Relaxed structures from a DFT study of these cases:
- Ge in place of one Cu atom in the top plane of the Cu(111) surface
- Ge in place of one Cu atom 2.1 Å below the Cu(111) surface
- Ge in place of one Cu atom 4.1 Å below the Cu(111) surface

They can include metastable forms, forms that only their symmetry keeps from distorting, and reference structures, such as a clean host or a free molecule. Many lattices were held, and may come from another functional. Learned potentials proposed many of the starting structures, and made any amorphous part.

A slab (53 Cu and 1 Ge atoms), relaxed in rev-vdW-DF2 with the first 18 atoms held:
54
Lattice="7.6515 0 0 -3.8258 6.6264 0 0 0 23.9" pbc="T T F"
Cu 0 0 5.5
Cu 2.55 0 5.5
Cu 5.101 0 5.5
Cu -1.275 2.209 5.5
Cu 1.275 2.209 5.5
Cu 3.826 2.209 5.5
Cu -2.55 4.418 5.5
Cu 0 4.418 5.5
Cu 2.55 4.418 5.5
Cu 0 1.472 7.583
Cu 2.551 1.472 7.583
Cu 5.101 1.472 7.583
Cu -1.275 3.681 7.583
Cu 1.275 3.681 7.583
Cu 3.826 3.681 7.583
Cu -2.551 5.89 7.583
Cu 0 5.89 7.583
Cu 2.55 5.89 7.583
Cu 1.276 0.737 9.674
Cu 3.823 0.738 9.664
Cu 6.379 0.739 9.665
Cu 0 2.942 9.665
Cu 2.551 2.942 9.664
Cu 5.101 2.945 9.664
Cu -1.277 5.155 9.665
Cu 1.275 5.154 9.663
Cu 3.829 5.155 9.665
Cu 5.102 0.003 11.737
Cu -1.274 2.21 11.743
Cu 3.827 2.209 11.743
Cu -2.549 4.418 11.743
Cu 0 4.417 11.738
Cu 2.553 4.417 11.737
Cu 0 0 11.755
Cu 2.555 -0.001 11.755
Cu 1.277 2.213 11.755
Cu -0.002 1.477 13.833
Cu 2.558 1.477 13.833
Cu 5.103 1.473 13.822
Cu -1.272 3.683 13.822
Cu 1.278 3.699 13.834
Cu 3.827 3.682 13.822
Cu -2.547 5.886 13.833
Cu 0.017 5.884 13.834
Cu 2.541 5.884 13.833
Cu 1.277 0.737 15.88
Cu 3.827 0.742 15.91
Cu 6.379 0.743 15.909
Cu -0.002 2.943 15.909
Cu 2.556 2.942 15.91
Cu 5.103 2.946 15.876
Cu -1.277 5.153 15.909
Cu 3.833 5.152 15.909
Ge 1.278 5.155 16.198

A slab (53 Cu and 1 Ge atoms), relaxed in rev-vdW-DF2 with the first 18 atoms held:
54
Lattice="7.6515 0 0 -3.8258 6.6264 0 0 0 23.9" pbc="T T F"
Cu 0 0 5.5
Cu 2.55 0 5.5
Cu 5.101 0 5.5
Cu -1.275 2.209 5.5
Cu 1.275 2.209 5.5
Cu 3.826 2.209 5.5
Cu -2.55 4.418 5.5
Cu 0 4.418 5.5
Cu 2.55 4.418 5.5
Cu 0 1.472 7.583
Cu 2.551 1.472 7.583
Cu 5.101 1.472 7.583
Cu -1.275 3.681 7.583
Cu 1.275 3.681 7.583
Cu 3.826 3.681 7.583
Cu -2.551 5.89 7.583
Cu 0 5.89 7.583
Cu 2.55 5.89 7.583
Cu 1.273 0.737 9.671
Cu 3.825 0.739 9.669
Cu 6.377 0.737 9.671
Cu 0 2.943 9.671
Cu 2.55 2.944 9.67
Cu 5.101 2.944 9.67
Cu -1.278 5.152 9.669
Cu 1.277 5.152 9.669
Cu 3.825 5.153 9.67
Cu 2.538 0.006 11.737
Cu 5.112 0.006 11.737
Cu -0.001 4.402 11.738
Cu 7.651 0 11.753
Cu 1.274 2.208 11.753
Cu 3.825 2.219 11.751
Cu 6.376 2.208 11.753
Cu 2.559 4.41 11.751
Cu 5.091 4.41 11.751
Ge -0.001 5.888 13.839
Cu -0.001 1.471 13.856
Cu 2.539 1.487 13.851
Cu 5.111 1.487 13.851
Cu -1.284 3.662 13.852
Cu 1.282 3.662 13.852
Cu 3.825 3.679 13.858
Cu -2.57 5.89 13.851
Cu 2.568 5.89 13.851
Cu 1.27 0.738 15.937
Cu 6.38 0.738 15.936
Cu -0.001 2.938 15.938
Cu 2.553 2.945 15.928
Cu 5.097 2.945 15.928
Cu 3.825 5.148 15.926
Cu 3.825 0.745 15.959
Cu -1.285 5.146 15.959
Cu 1.283 5.146 15.959

A slab (53 Cu and 1 Ge atoms), relaxed in rev-vdW-DF2 with the first 18 atoms held:
54
Lattice="7.6515 0 0 -3.8258 6.6264 0 0 0 23.9" pbc="T T F"
Cu 0 0 5.5
Cu 2.55 0 5.5
Cu 5.101 0 5.5
Cu -1.275 2.209 5.5
Cu 1.275 2.209 5.5
Cu 3.826 2.209 5.5
Cu -2.55 4.418 5.5
Cu 0 4.418 5.5
Cu 2.55 4.418 5.5
Cu 0 1.472 7.583
Cu 2.551 1.472 7.583
Cu 5.101 1.472 7.583
Cu -1.275 3.681 7.583
Cu 1.275 3.681 7.583
Cu 3.826 3.681 7.583
Cu -2.551 5.89 7.583
Cu 0 5.89 7.583
Cu 2.55 5.89 7.583
Cu 1.275 0.736 9.67
Cu 3.825 0.747 9.667
Cu 6.376 0.736 9.67
Cu 0 2.933 9.655
Cu 2.56 2.938 9.667
Cu 5.091 2.938 9.667
Cu -1.285 5.159 9.655
Cu 1.285 5.159 9.655
Cu 3.825 5.153 9.67
Cu 2.539 0.016 11.76
Cu 5.111 0.016 11.76
Cu 1.285 2.189 11.76
Cu 3.825 2.207 11.766
Cu 6.366 2.189 11.76
Ge 0 4.416 11.76
Cu 2.571 4.416 11.76
Cu 5.08 4.416 11.76
Cu 3.825 6.625 11.755
Cu 0 1.46 13.859
Cu 2.551 1.471 13.857
Cu 5.1 1.471 13.857
Cu -1.287 3.672 13.863
Cu 1.288 3.672 13.864
Cu 3.826 3.678 13.857
Cu -2.559 5.893 13.859
Cu 0 5.902 13.864
Cu 2.559 5.893 13.859
Cu 1.277 0.736 15.916
Cu 3.826 0.734 15.916
Cu 6.374 0.736 15.916
Cu 0 2.942 15.912
Cu 2.55 2.943 15.916
Cu 5.102 2.943 15.916
Cu -1.276 5.152 15.912
Cu 1.276 5.152 15.912
Cu 3.826 5.15 15.915
